Relaxed structures from a DFT study of the reaction Si3H8* + Cl* → SiH3SiH2SiH2* + HCl* on Si-terminated C54-TiSi2(111) precovered with 10.3 Cl per nm²

They can include metastable forms and reference structures, such as a clean host or a free molecule. Learned potentials proposed many of the starting structures, and made any amorphous part.

A slab (Cl14Si48Ti24), relaxed in rev-vdW-DF2 with the first 30 atoms held:
86
Lattice="11.8869 0 0 -3.2621 11.4608 0 0 0 25" pbc="T T F"
Si 0.07 2.651 6
Si 6.014 2.651 6
Si 2.945 6.471 6
Si 8.889 6.471 6
Si -0.123 10.292 6
Si 5.82 10.292 6
Si 3.042 1.896 6.934
Si 8.986 1.896 6.934
Si -0.026 5.716 6.934
Si 5.917 5.716 6.934
Si 2.849 9.536 6.934
Si 8.792 9.536 6.934
Ti 5.072 0.384 7.256
Ti 11.016 0.384 7.256
Ti 2.004 4.204 7.256
Ti 7.947 4.204 7.256
Ti -1.065 8.024 7.256
Ti 4.879 8.024 7.256
Ti -0.968 3.448 8.19
Ti 4.975 3.448 8.19
Ti 1.907 7.269 8.19
Ti 7.85 7.269 8.19
Ti -1.162 11.089 8.19
Ti 4.782 11.089 8.19
Si 1.062 1.936 8.512
Si 7.005 1.936 8.512
Si 3.937 5.757 8.512
Si 9.88 5.757 8.512
Si 0.868 9.577 8.512
Si 6.812 9.577 8.512
Si 3.99 1.221 9.421
Si 9.937 1.179 9.419
Si 0.901 5.021 9.43
Si 6.847 5.023 9.444
Si -2.129 8.841 9.439
Si 3.798 8.816 9.425
Si 8.818 3.429 9.709
Si 2.92 3.472 9.707
Si -0.174 7.309 9.675
Si 5.794 7.307 9.715
Si 2.677 11.134 9.655
Si 8.67 11.093 9.686
Si -0.059 2.707 10.526
Si 5.918 2.694 10.62
Si 2.826 6.453 10.556
Si 8.756 6.471 10.57
Si 5.884 10.301 10.735
Si -0.104 10.356 10.835
Ti 7.955 1.141 10.991
Ti 1.97 1.213 10.985
Ti 1.847 8.734 11.043
Ti -1.137 4.975 11.09
Ti 4.823 4.993 11.124
Ti 7.883 8.76 11.141
Si 3.773 10.269 11.763
Ti 10.926 0.308 11.924
Ti 5.065 0.466 11.939
Ti 1.833 4.186 11.933
Ti 7.83 4.148 12.001
Si 0.822 6.433 11.967
Ti -1.16 7.945 11.951
Ti 4.73 7.92 11.982
Si 3.847 2.662 12.092
Si 6.766 6.436 12.107
Si -2.07 10.472 12.154
Si 9.85 2.594 12.257
Si 0.358 2.24 12.842
Si 5.801 3.182 13.225
Si 3.394 5.772 13.217
Si 9.43 5.777 13.219
Cl 7.14 0.389 13.375
Cl 8.758 8.048 13.412
Cl 2.644 8.088 13.367
Cl 8.781 2.966 14.201
Si -0.999 10.349 14.247
Cl 6.895 10.809 14.161
Si 5.575 8.909 14.349
Cl 0.818 11.458 14.339
Cl 1.127 3.527 14.413
Cl -0.228 8.39 14.519
Cl 9.996 5.698 15.232
Cl 5.619 3.023 15.314
Cl 3.606 5.728 15.292
Cl 6.71 7.737 15.679
Cl 4.229 9.691 15.767
Cl -1.932 10.841 16.007
